Relaxed structures from a DFT study of Zr on Cu's site at the extrinsic stacking fault on (111) in Cu (Fm-3m)

They can include metastable forms and reference structures, such as a clean host or a free molecule. Learned potentials proposed many of the starting structures, and made any amorphous part.

A guest at one site (Cu155Zr), relaxed in r2SCAN:
156
Lattice="7.5852 -4.3793 0 0 8.7586 0 0 0 26.8477" pbc="T T T"
Cu 1.264 -0.729 2.047
Cu 3.793 -0.729 2.047
Cu 6.321 -0.73 2.048
Cu 0 1.459 2.047
Cu 5.056 1.459 2.047
Cu 1.265 3.649 2.047
Cu 3.792 3.649 2.047
Cu 6.321 3.649 2.048
Cu 2.528 5.839 2.048
Cu 5.057 -2.92 2.05
Cu 2.528 1.46 2.051
Cu 0 5.839 2.05
Cu 6.323 -3.648 4.105
Cu 2.528 -1.459 4.105
Cu 5.054 -1.459 4.105
Cu 1.263 0.729 4.105
Cu 3.793 0.729 4.105
Cu 6.319 0.732 4.105
Cu 0.001 2.919 4.105
Cu 2.528 2.92 4.105
Cu 5.056 2.919 4.105
Cu 1.264 5.107 4.105
Cu 3.793 5.107 4.105
Cu 0.002 7.3 4.105
Cu 6.316 -2.185 6.162
Cu 0.003 0.002 6.162
Cu 2.528 -0.001 6.162
Cu 5.054 0.002 6.162
Cu 7.579 0.002 6.162
Cu 1.264 2.19 6.162
Cu 3.793 2.19 6.162
Cu 6.326 2.194 6.162
Cu 2.528 4.376 6.162
Cu 5.063 4.382 6.162
Cu 1.265 6.562 6.162
Cu 3.791 6.562 6.162
Cu 5.057 -2.92 8.23
Cu 7.57 -2.911 8.206
Cu 3.793 -0.747 8.206
Cu 6.316 -0.727 8.233
Cu 2.528 1.46 8.219
Cu 5.072 1.468 8.206
Cu 1.25 3.658 8.206
Cu 3.807 3.658 8.206
Cu 6.326 3.652 8.233
Cu 0 5.839 8.23
Cu 2.528 5.833 8.233
Cu 1.264 8.012 8.206
Cu 1.21 0.698 10.225
Cu 3.847 0.698 10.225
Cu 2.528 2.983 10.225
Cu 5.077 -1.471 10.299
Cu 2.528 -1.434 10.307
Cu 6.341 0.718 10.299
Cu 0.022 2.907 10.307
Cu 5.034 2.907 10.307
Cu 7.565 2.908 10.299
Cu 1.264 5.132 10.299
Cu 3.792 5.132 10.299
Cu 6.301 5.097 10.299
Cu 5.057 -2.92 12.387
Cu 7.496 -2.92 12.387
Cu 3.837 -0.807 12.387
Cu 6.321 -0.73 12.387
Zr 2.528 1.46 12.387
Cu 5.145 1.46 12.387
Cu 6.321 3.649 12.387
Cu 1.22 3.726 12.387
Cu 3.837 3.726 12.387
Cu 0 5.839 12.387
Cu 2.528 5.839 12.387
Cu 1.22 7.952 12.387
Cu 6.301 -2.178 14.474
Cu 2.528 -0.063 14.548
Cu 0.022 0.013 14.466
Cu 5.034 0.013 14.466
Cu 7.565 0.011 14.474
Cu 1.21 2.221 14.548
Cu 3.847 2.221 14.548
Cu 6.341 2.201 14.474
Cu 2.528 4.353 14.466
Cu 5.077 4.391 14.474
Cu 1.264 6.546 14.474
Cu 3.792 6.546 14.474
Cu 5.057 -2.92 16.543
Cu 6.326 -0.733 16.54
Cu 6.316 3.646 16.54
Cu 0 5.839 16.543
Cu 2.528 5.845 16.54
Cu 7.57 -2.928 16.567
Cu 3.807 -0.739 16.567
Cu 2.528 1.46 16.554
Cu 5.072 1.451 16.567
Cu 1.264 3.666 16.567
Cu 3.793 3.666 16.567
Cu 1.25 8.02 16.567
Cu 2.528 -1.456 18.611
Cu 5.063 -1.462 18.611
Cu 1.264 0.73 18.611
Cu 3.793 0.73 18.611
Cu 6.326 0.725 18.611
Cu 0.003 2.918 18.611
Cu 2.528 2.92 18.611
Cu 5.054 2.918 18.611
Cu 7.579 2.917 18.611
Cu 1.265 5.116 18.611
Cu 3.791 5.116 18.611
Cu 6.316 5.105 18.611
Cu 3.793 -2.187 20.668
Cu 6.323 -2.191 20.668
Cu 0.001 0 20.668
Cu 2.528 -0.001 20.668
Cu 5.056 0 20.668
Cu 1.263 2.19 20.668
Cu 3.793 2.19 20.668
Cu 6.319 2.188 20.668
Cu 0.002 4.378 20.668
Cu 2.528 4.378 20.668
Cu 5.054 4.378 20.668
Cu 1.264 6.571 20.668
Cu 5.057 -2.92 22.723
Cu 1.265 -0.73 22.726
Cu 3.792 -0.73 22.726
Cu 6.321 -0.73 22.725
Cu 0 1.46 22.726
Cu 2.528 1.46 22.722
Cu 5.056 1.46 22.726
Cu 1.264 3.649 22.726
Cu 3.793 3.649 22.726
Cu 6.321 3.649 22.725
Cu 0 5.839 22.723
Cu 2.528 5.839 22.725
Cu 6.32 -3.649 24.781
Cu 2.528 -1.459 24.784
Cu 5.057 -1.461 24.781
Cu 1.265 0.73 24.781
Cu 3.792 0.73 24.781
Cu 6.322 0.731 24.781
Cu 0 2.919 24.784
Cu 2.528 2.919 24.781
Cu 5.056 2.919 24.784
Cu 1.263 5.11 24.781
Cu 3.794 5.11 24.781
Cu 0 7.298 24.781
Cu 3.794 -2.19 26.84
Cu 6.32 -2.19 26.84
Cu 0 0 26.836
Cu 2.528 0.001 26.84
Cu 5.056 0 26.836
Cu 1.265 2.189 26.84
Cu 3.792 2.189 26.84
Cu 6.322 2.189 26.84
Cu 0 4.38 26.84
Cu 2.528 4.379 26.836
Cu 5.057 4.38 26.84
Cu 1.263 6.569 26.84

A guest at one site (Cu155Zr), relaxed in r2SCAN:
156
Lattice="7.5852 -4.3793 0 0 8.7586 0 0 0 26.8477" pbc="T T T"
Cu 5.056 -2.919 2.042
Cu 7.582 -2.918 2.036
Cu 3.788 -0.727 2.038
Cu 6.32 -0.729 2.042
Cu 2.531 1.461 2.036
Cu 5.058 1.46 2.042
Cu 1.264 3.644 2.038
Cu 3.793 3.65 2.042
Cu 6.326 3.652 2.038
Cu 0 5.838 2.042
Cu 2.529 5.838 2.042
Cu 1.264 8.026 2.036
Cu 6.319 -3.646 4.096
Cu 5.044 -1.452 4.091
Cu 7.581 -1.459 4.096
Cu 1.264 0.73 4.082
Cu 3.795 0.733 4.096
Cu 6.321 0.73 4.108
Cu 2.532 2.92 4.096
Cu 5.07 2.927 4.091
Cu 1.264 5.094 4.091
Cu 3.793 5.109 4.108
Cu 0.002 7.295 4.096
Cu 2.527 7.295 4.096
Cu 6.292 -2.173 6.13
Cu 2.53 -0.001 6.135
Cu 1.264 2.191 6.135
Cu 3.822 2.207 6.13
Cu 7.584 4.379 6.135
Cu 1.264 6.535 6.13
Cu 3.781 -2.184 6.172
Cu 5.046 0.007 6.172
Cu 6.332 2.196 6.172
Cu -0.001 4.366 6.172
Cu 2.529 4.366 6.172
Cu 5.068 4.386 6.172
Cu 7.536 -2.891 8.144
Cu 2.577 1.488 8.144
Cu 1.264 7.972 8.144
Cu 5.034 -2.899 8.227
Cu 6.292 -0.721 8.227
Cu 5.079 1.48 8.227
Cu 3.822 3.659 8.227
Cu 0.006 5.809 8.227
Cu 2.522 5.809 8.227
Cu 3.76 -0.711 8.255
Cu 1.264 3.611 8.255
Cu 6.354 3.668 8.255
Cu 5.034 -1.447 10.319
Cu 7.514 -1.397 10.32
Zr 1.264 0.73 10.318
Cu 6.321 0.73 10.318
Cu 3.883 0.761 10.32
Cu 7.567 2.826 10.32
Cu 5.08 2.933 10.319
Cu 2.6 2.982 10.32
Cu 1.264 5.083 10.319
Cu 3.793 5.109 10.318
Cu 6.231 5.14 10.32
Cu 2.547 7.206 10.32
Cu 5.034 -2.899 12.41
Cu 3.759 -0.711 12.384
Cu 6.291 -0.72 12.41
Cu 5.08 1.481 12.41
Cu 1.264 3.611 12.384
Cu 3.822 3.659 12.41
Cu 6.354 3.669 12.384
Cu 0.007 5.809 12.41
Cu 2.522 5.809 12.41
Cu 7.536 -2.891 12.492
Cu 2.578 1.488 12.492
Cu 1.264 7.972 12.492
Cu 6.292 -2.173 14.511
Cu -0.001 0 14.503
Cu 2.529 0 14.503
Cu 5.048 0.007 14.47
Cu 7.584 -0.011 14.47
Cu 1.264 2.19 14.503
Cu 3.821 2.206 14.511
Cu 6.331 2.194 14.47
Cu 2.53 4.368 14.47
Cu 5.066 4.386 14.47
Cu 1.264 6.536 14.511
Cu 3.782 6.573 14.47
Cu 3.796 -0.732 16.547
Cu 6.317 3.647 16.547
Cu 1.264 3.654 16.547
Cu 7.582 -2.918 16.553
Cu 6.321 -0.723 16.55
Cu 2.531 1.461 16.553
Cu 5.063 1.456 16.55
Cu 7.579 1.457 16.55
Cu 3.792 3.656 16.55
Cu 2.535 5.836 16.55
Cu 5.051 5.835 16.55
Cu 1.264 8.025 16.553
Cu 6.321 -3.65 18.606
Cu 2.529 -1.46 18.606
Cu 5.058 -1.461 18.6
Cu 1.264 0.73 18.604
Cu 3.793 0.729 18.606
Cu 6.321 0.73 18.611
Cu 0 2.92 18.606
Cu 2.528 2.92 18.606
Cu 5.055 2.919 18.6
Cu 1.264 5.111 18.6
Cu 3.793 5.109 18.611
Cu -0.001 7.299 18.606
Cu 3.794 -2.189 20.661
Cu 6.321 -2.189 20.663
Cu 0.001 0 20.662
Cu 2.528 0 20.662
Cu 5.057 -0.001 20.661
Cu 1.264 2.189 20.662
Cu 3.793 2.19 20.663
Cu 6.32 2.19 20.661
Cu 0.001 4.38 20.661
Cu 2.527 4.38 20.661
Cu 5.057 4.378 20.661
Cu 1.264 6.568 20.663
Cu 1.264 -0.73 22.717
Cu 3.792 -0.729 22.717
Cu 6.322 -0.729 22.718
Cu 0 1.46 22.717
Cu 2.529 1.46 22.717
Cu 5.058 1.459 22.718
Cu 7.584 1.46 22.718
Cu 1.264 3.649 22.717
Cu 6.322 3.65 22.717
Cu 3.792 3.651 22.718
Cu 2.53 5.839 22.718
Cu 5.056 5.838 22.718
Cu 6.321 -3.65 24.775
Cu 2.529 -1.46 24.775
Cu 5.056 -1.459 24.771
Cu 1.264 0.73 24.773
Cu 3.793 0.729 24.775
Cu 6.321 0.73 24.778
Cu 0 2.92 24.775
Cu 2.528 2.92 24.775
Cu 5.058 2.92 24.771
Cu 1.264 5.108 24.771
Cu 3.793 5.109 24.778
Cu 0 7.299 24.775
Cu 3.793 -2.189 26.832
Cu 6.32 -2.189 26.828
Cu 0.001 0 26.829
Cu 2.528 0 26.829
Cu 5.056 -0.001 26.832
Cu 1.264 2.189 26.829
Cu 3.794 2.19 26.828
Cu 6.32 2.19 26.832
Cu 0.001 4.38 26.832
Cu 2.527 4.38 26.832
Cu 5.057 4.378 26.832
Cu 1.264 6.567 26.828

A guest at one site (Cu155Zr), relaxed in r2SCAN:
156
Lattice="7.5852 -4.3793 0 0 8.7586 0 0 0 26.8477" pbc="T T T"
Cu 5.057 -2.92 2.042
Cu 7.584 -2.916 2.035
Cu 3.791 -0.733 2.035
Cu 6.308 -0.723 2.027
Cu 2.528 1.46 2.021
Cu 5.058 1.463 2.035
Cu 1.261 3.649 2.035
Cu 3.796 3.649 2.035
Cu 6.334 3.657 2.027
Cu 0 5.839 2.042
Cu 2.528 5.825 2.027
Cu 1.266 8.026 2.035
Cu 6.329 -3.643 4.106
Cu 5.047 -1.456 4.106
Cu 7.557 -1.444 4.069
Cu 1.264 0.73 4.077
Cu 3.793 0.73 4.077
Cu 6.313 0.736 4.106
Cu 2.528 2.92 4.077
Cu 5.085 2.936 4.069
Cu 1.263 5.099 4.106
Cu 3.794 5.099 4.106
Cu 0.009 7.303 4.106
Cu 2.528 7.267 4.069
Cu 2.528 -0.055 6.09
Cu 1.216 2.217 6.09
Cu 3.841 2.217 6.09
Cu 6.302 -2.175 6.165
Cu 0.022 0.013 6.182
Cu 5.035 0.013 6.182
Cu 7.563 0.009 6.165
Cu 6.34 2.204 6.165
Cu 2.528 4.354 6.182
Cu 5.079 4.389 6.165
Cu 1.267 6.545 6.165
Cu 3.79 6.545 6.165
Cu 5.057 -2.92 8.248
Cu 0 5.839 8.248
Cu 7.496 -2.918 8.25
Cu 3.835 -0.808 8.25
Cu 6.32 -0.729 8.251
Zr 2.528 1.46 8.262
Cu 5.145 1.462 8.25
Cu 1.218 3.725 8.25
Cu 3.839 3.725 8.25
Cu 6.322 3.65 8.251
Cu 2.528 5.838 8.251
Cu 1.221 7.951 8.25
Cu 5.076 -1.471 10.34
Cu 2.528 -1.435 10.331
Cu 6.341 0.719 10.34
Cu 0.022 2.907 10.331
Cu 5.035 2.907 10.331
Cu 7.566 2.908 10.34
Cu 1.264 5.132 10.34
Cu 3.793 5.132 10.34
Cu 6.301 5.098 10.34
Cu 1.209 0.698 10.417
Cu 3.848 0.698 10.417
Cu 2.528 2.984 10.417
Cu 5.057 -2.92 12.407
Cu 7.57 -2.911 12.432
Cu 3.793 -0.748 12.432
Cu 6.316 -0.727 12.403
Cu 2.528 1.46 12.419
Cu 5.072 1.468 12.432
Cu 1.249 3.659 12.432
Cu 3.808 3.659 12.432
Cu 6.326 3.653 12.403
Cu 0 5.839 12.407
Cu 2.528 5.833 12.403
Cu 1.264 8.011 12.432
Cu 6.315 -2.184 14.48
Cu 0.003 0.002 14.479
Cu 2.528 0 14.48
Cu 5.053 0.002 14.479
Cu 7.578 0.003 14.48
Cu 1.264 2.19 14.48
Cu 3.793 2.19 14.48
Cu 6.327 2.195 14.48
Cu 2.528 4.375 14.479
Cu 5.064 4.382 14.48
Cu 1.266 6.561 14.48
Cu 3.791 6.561 14.48
Cu 5.057 -2.92 16.545
Cu 1.265 -0.731 16.541
Cu 3.792 -0.731 16.541
Cu 6.32 -0.729 16.539
Cu 0 1.46 16.541
Cu 2.528 1.46 16.541
Cu 5.057 1.46 16.541
Cu 1.263 3.649 16.541
Cu 3.793 3.649 16.541
Cu 6.322 3.65 16.539
Cu 0 5.839 16.545
Cu 2.528 5.838 16.539
Cu 6.321 -3.65 18.597
Cu 5.057 -1.459 18.597
Cu 7.584 -1.459 18.597
Cu 1.264 0.73 18.597
Cu 3.793 0.73 18.597
Cu 6.321 0.729 18.597
Cu 2.528 2.92 18.597
Cu 5.058 2.92 18.597
Cu 1.265 5.109 18.597
Cu 3.792 5.109 18.597
Cu 0 7.299 18.597
Cu 2.528 7.297 18.597
Cu 3.794 -2.189 20.654
Cu 6.32 -2.191 20.654
Cu 0 0 20.653
Cu 2.528 -0.001 20.652
Cu 5.056 0 20.653
Cu 1.264 2.19 20.652
Cu 3.793 2.19 20.652
Cu 6.322 2.188 20.654
Cu 0.001 4.38 20.654
Cu 2.528 4.379 20.653
Cu 5.056 4.38 20.654
Cu 1.263 6.569 20.654
Cu 5.057 -2.92 22.714
Cu 1.264 -0.73 22.711
Cu 3.793 -0.73 22.711
Cu 6.321 -0.73 22.707
Cu 0 1.459 22.711
Cu 2.528 1.46 22.706
Cu 5.057 1.459 22.711
Cu 1.265 3.65 22.711
Cu 3.792 3.65 22.711
Cu 6.321 3.65 22.707
Cu 0 5.839 22.714
Cu 2.528 5.839 22.707
Cu 6.321 -3.65 24.769
Cu 5.057 -1.459 24.769
Cu 7.584 -1.459 24.765
Cu 1.266 0.731 24.765
Cu 3.791 0.731 24.765
Cu 6.32 0.729 24.769
Cu 2.528 2.918 24.765
Cu 5.058 2.92 24.765
Cu 1.265 5.109 24.769
Cu 3.792 5.109 24.769
Cu -0.001 7.3 24.769
Cu 2.528 7.298 24.765
Cu 6.32 -2.189 26.826
Cu 0.005 0.003 26.822
Cu 2.528 -0.002 26.821
Cu 5.052 0.003 26.822
Cu 7.584 0 26.826
Cu 1.262 2.191 26.821
Cu 3.795 2.191 26.821
Cu 6.322 2.19 26.826
Cu 2.528 4.374 26.822
Cu 5.058 4.38 26.826
Cu 1.264 6.568 26.826
Cu 3.792 6.568 26.826

A guest at one site (Cu155Zr), relaxed in r2SCAN:
156
Lattice="7.5852 -4.3793 0 0 8.7586 0 0 0 26.8477" pbc="T T T"
Cu 5.057 -2.92 2.059
Cu 7.497 -2.919 2.059
Cu 3.837 -0.807 2.059
Cu 6.321 -0.73 2.059
Zr 2.528 1.46 2.058
Cu 5.145 1.46 2.059
Cu 6.321 3.649 2.059
Cu 1.22 3.726 2.059
Cu 3.837 3.726 2.059
Cu 0 5.839 2.059
Cu 2.528 5.839 2.059
Cu 1.22 7.952 2.059
Cu 5.079 -1.469 4.145
Cu 2.528 -1.435 4.129
Cu 6.34 0.715 4.145
Cu 0.021 2.907 4.129
Cu 5.035 2.907 4.129
Cu 7.563 2.91 4.145
Cu 1.267 5.133 4.145
Cu 3.79 5.133 4.145
Cu 6.302 5.095 4.145
Cu 1.215 0.702 4.224
Cu 3.842 0.702 4.224
Cu 2.528 2.976 4.224
Cu 3.794 -2.179 6.205
Cu 6.329 -2.196 6.205
Cu 2.528 -0.001 6.235
Cu 5.086 -0.017 6.242
Cu 1.263 2.19 6.235
Cu 3.793 2.19 6.235
Cu 6.313 2.183 6.205
Cu 0.01 4.375 6.205
Cu 2.528 4.413 6.242
Cu 5.047 4.375 6.205
Cu 7.556 4.363 6.242
Cu 1.263 6.579 6.205
Cu 5.057 -2.92 8.268
Cu 7.583 -2.923 8.275
Cu 3.796 -0.73 8.275
Cu 6.334 -0.737 8.283
Cu 2.528 1.46 8.288
Cu 5.059 1.457 8.275
Cu 6.308 3.642 8.283
Cu 1.266 3.653 8.275
Cu 3.791 3.653 8.275
Cu 0 5.839 8.268
Cu 2.528 5.854 8.283
Cu 1.261 8.029 8.275
Cu 2.528 -1.454 10.341
Cu 5.058 -1.46 10.336
Cu 1.262 0.729 10.339
Cu 3.795 0.729 10.339
Cu 6.321 0.729 10.336
Cu 0.005 2.916 10.341
Cu 2.528 2.922 10.339
Cu 5.052 2.916 10.341
Cu 7.584 2.92 10.336
Cu 1.265 5.11 10.336
Cu 3.792 5.11 10.336
Cu 6.321 5.109 10.336
Cu 5.057 -2.92 12.395
Cu 1.263 -0.73 12.399
Cu 3.794 -0.73 12.399
Cu 6.323 -0.731 12.398
Cu 0 1.458 12.399
Cu 2.528 1.46 12.395
Cu 5.057 1.458 12.399
Cu 6.319 3.648 12.398
Cu 1.265 3.65 12.399
Cu 3.792 3.65 12.399
Cu 0 5.839 12.395
Cu 2.528 5.841 12.398
Cu 3.794 -2.19 14.458
Cu 6.32 -2.191 14.458
Cu 2.528 -0.001 14.457
Cu 5.058 0 14.458
Cu 1.264 2.19 14.457
Cu 3.793 2.19 14.457
Cu 6.322 2.188 14.458
Cu 0.001 4.381 14.458
Cu 2.528 4.38 14.458
Cu 5.056 4.381 14.458
Cu 7.584 4.379 14.458
Cu 1.263 6.569 14.458
Cu 5.057 -2.92 16.523
Cu 1.264 -0.73 16.52
Cu 3.793 -0.73 16.52
Cu 6.321 -0.73 16.517
Cu 0 1.459 16.52
Cu 2.528 1.46 16.515
Cu 5.057 1.459 16.52
Cu 1.264 3.65 16.52
Cu 3.792 3.65 16.52
Cu 6.321 3.65 16.517
Cu 0 5.839 16.523
Cu 2.528 5.839 16.517
Cu 6.321 -3.65 18.576
Cu 5.057 -1.459 18.576
Cu 7.584 -1.459 18.573
Cu 1.266 0.731 18.572
Cu 3.791 0.731 18.572
Cu 6.321 0.729 18.576
Cu 2.528 2.918 18.572
Cu 5.058 2.92 18.573
Cu 1.265 5.109 18.576
Cu 3.791 5.109 18.576
Cu -0.001 7.3 18.576
Cu 2.528 7.298 18.573
Cu 3.793 -2.19 20.633
Cu 6.32 -2.189 20.633
Cu 0.005 0.003 20.629
Cu 2.528 -0.003 20.629
Cu 5.052 0.003 20.629
Cu 1.262 2.191 20.629
Cu 3.795 2.191 20.629
Cu 6.322 2.19 20.633
Cu -0.001 4.38 20.633
Cu 2.528 4.373 20.629
Cu 5.057 4.38 20.633
Cu 1.264 6.568 20.633
Cu 5.057 -2.92 22.696
Cu 7.583 -2.916 22.689
Cu 3.791 -0.733 22.689
Cu 6.308 -0.722 22.681
Cu 2.528 1.46 22.675
Cu 5.058 1.463 22.689
Cu 1.26 3.649 22.689
Cu 3.796 3.649 22.689
Cu 6.334 3.657 22.681
Cu 0 5.839 22.696
Cu 2.528 5.824 22.681
Cu 1.266 8.026 22.689
Cu 7.556 -1.443 24.723
Cu 1.264 0.73 24.731
Cu 3.793 0.73 24.731
Cu 2.528 2.92 24.731
Cu 5.086 2.936 24.723
Cu 2.528 7.265 24.723
Cu 6.33 -3.643 24.761
Cu 5.047 -1.456 24.761
Cu 6.312 0.736 24.761
Cu 1.263 5.099 24.761
Cu 3.794 5.099 24.761
Cu 0.01 7.303 24.761
Cu 2.528 -0.057 26.741
Cu 1.215 2.218 26.741
Cu 3.842 2.218 26.741
Cu 6.301 -2.175 26.821
Cu 0.022 0.013 26.837
Cu 5.035 0.013 26.837
Cu 7.563 0.01 26.821
Cu 6.341 2.204 26.821
Cu 2.528 4.354 26.837
Cu 5.079 4.389 26.821
Cu 1.267 6.545 26.821
Cu 3.79 6.545 26.821

A guest at one site (Cu155Zr), relaxed in r2SCAN:
156
Lattice="7.5852 -4.3793 0 0 8.7586 0 0 0 26.8477" pbc="T T T"
Cu 5.078 -2.932 2.065
Cu 3.812 -0.744 2.081
Cu 6.324 -0.706 2.081
Cu 2.507 1.447 2.065
Cu 5.034 1.45 2.081
Cu 3.773 3.635 2.081
Cu 1.261 3.674 2.081
Cu 2.551 5.829 2.081
Cu 0 5.864 2.065
Cu 1.314 -0.758 2.16
Cu 0 1.517 2.16
Cu 6.272 3.621 2.16
Cu 5.067 -1.464 4.14
Cu 3.784 0.724 4.14
Cu 6.32 0.74 4.14
Cu 2.519 2.915 4.14
Cu 1.265 5.12 4.14
Cu 3.801 5.103 4.14
Cu 6.32 -3.649 4.171
Cu 2.557 -1.476 4.178
Cu 1.265 0.73 4.171
Cu 5.028 2.903 4.178
Cu 0 2.953 4.178
Cu 0 7.298 4.171
Cu 3.806 -2.197 6.22
Cu 6.323 -2.186 6.212
Cu 0 0 6.226
Cu 2.53 -0.003 6.212
Cu 5.057 0 6.205
Cu 1.262 2.193 6.212
Cu 3.78 2.182 6.22
Cu 6.317 2.19 6.212
Cu 0 4.394 6.22
Cu 2.528 4.379 6.205
Cu 5.055 4.376 6.212
Cu 1.268 6.569 6.212
Cu 5.062 -2.922 8.271
Cu 1.266 -0.731 8.271
Cu 3.793 -0.73 8.267
Cu 6.321 -0.729 8.267
Cu 0 1.462 8.271
Cu 2.523 1.457 8.271
Cu 5.056 1.459 8.267
Cu 3.792 3.649 8.267
Cu 6.319 3.648 8.271
Cu 1.264 3.65 8.267
Cu 0 5.845 8.271
Cu 2.529 5.839 8.267
Cu 6.323 -3.65 10.333
Cu 2.53 -1.461 10.332
Cu 5.056 -1.461 10.329
Cu 1.262 0.729 10.333
Cu 3.792 0.731 10.329
Cu 6.322 0.73 10.329
Cu 0 2.921 10.332
Cu 2.529 2.919 10.329
Cu 5.055 2.919 10.332
Cu 1.263 5.109 10.329
Cu 3.793 5.11 10.329
Cu 0 7.301 10.333
Cu 5.058 -2.92 12.391
Cu 1.265 -0.73 12.39
Cu 3.794 -0.728 12.39
Cu 6.319 -0.73 12.39
Cu 0 1.461 12.39
Cu 2.527 1.459 12.391
Cu 5.057 1.458 12.39
Cu 1.266 3.65 12.39
Cu 6.32 3.649 12.39
Cu 3.792 3.651 12.39
Cu 0 5.84 12.391
Cu 2.528 5.837 12.39
Cu 3.793 -2.19 14.447
Cu 0 0 14.447
Cu 3.793 2.19 14.447
Cu 0 4.379 14.447
Cu 6.321 -2.189 14.451
Cu 2.529 -0.001 14.451
Cu 5.057 0 14.454
Cu 1.264 2.19 14.451
Cu 6.32 2.19 14.451
Cu 2.528 4.379 14.454
Cu 5.056 4.379 14.451
Cu 1.265 6.569 14.451
Cu 5.056 -2.919 16.51
Cu 1.263 -0.729 16.509
Cu 3.792 -0.731 16.513
Cu 6.322 -0.73 16.513
Cu 0 1.458 16.509
Cu 2.529 1.46 16.51
Cu 5.056 1.461 16.513
Cu 1.263 3.65 16.513
Cu 3.793 3.648 16.513
Cu 6.322 3.65 16.509
Cu 0 5.838 16.51
Cu 2.529 5.84 16.513
Cu 6.319 -3.648 18.565
Cu 2.523 -1.457 18.565
Cu 5.056 -1.459 18.569
Cu 1.266 0.731 18.565
Cu 3.793 0.73 18.569
Cu 6.321 0.729 18.569
Cu 0 2.914 18.565
Cu 2.529 2.92 18.569
Cu 5.062 2.922 18.565
Cu 1.264 5.108 18.569
Cu 3.792 5.109 18.569
Cu 0 7.296 18.565
Cu 3.78 -2.182 20.618
Cu 6.317 -2.19 20.625
Cu 0 0 20.611
Cu 2.53 0.003 20.625
Cu 5.057 0 20.633
Cu 1.268 2.19 20.625
Cu 3.805 2.197 20.618
Cu 6.323 2.187 20.625
Cu 0 4.364 20.618
Cu 2.528 4.379 20.633
Cu 5.055 4.383 20.625
Cu 1.262 6.566 20.625
Cu 5.028 -2.903 22.659
Cu 1.265 -0.73 22.666
Cu 3.784 -0.724 22.696
Cu 6.32 -0.74 22.696
Cu 0 1.461 22.666
Cu 2.557 1.476 22.659
Cu 5.066 1.464 22.696
Cu 1.265 3.639 22.696
Cu 6.32 3.649 22.666
Cu 3.801 3.656 22.696
Cu 0 5.806 22.659
Cu 2.519 5.843 22.696
Cu 6.272 -3.621 24.677
Cu 1.313 0.758 24.677
Cu 0 7.242 24.677
Cu 5.034 -1.45 24.756
Cu 2.507 -1.447 24.772
Cu 3.812 0.744 24.756
Cu 6.324 0.706 24.756
Cu 0 2.894 24.772
Cu 2.551 2.929 24.756
Cu 5.078 2.932 24.772
Cu 1.261 5.085 24.756
Cu 3.773 5.124 24.756
Cu 3.793 -2.19 26.842
Cu 6.277 -2.113 26.842
Zr 0 0 26.843
Cu 2.617 0 26.842
Cu 5.057 0 26.842
Cu 6.277 2.113 26.842
Cu 3.792 2.19 26.842
Cu 1.308 2.266 26.842
Cu 0 4.379 26.842
Cu 2.528 4.379 26.842
Cu 4.968 4.379 26.842
Cu 1.308 6.492 26.842
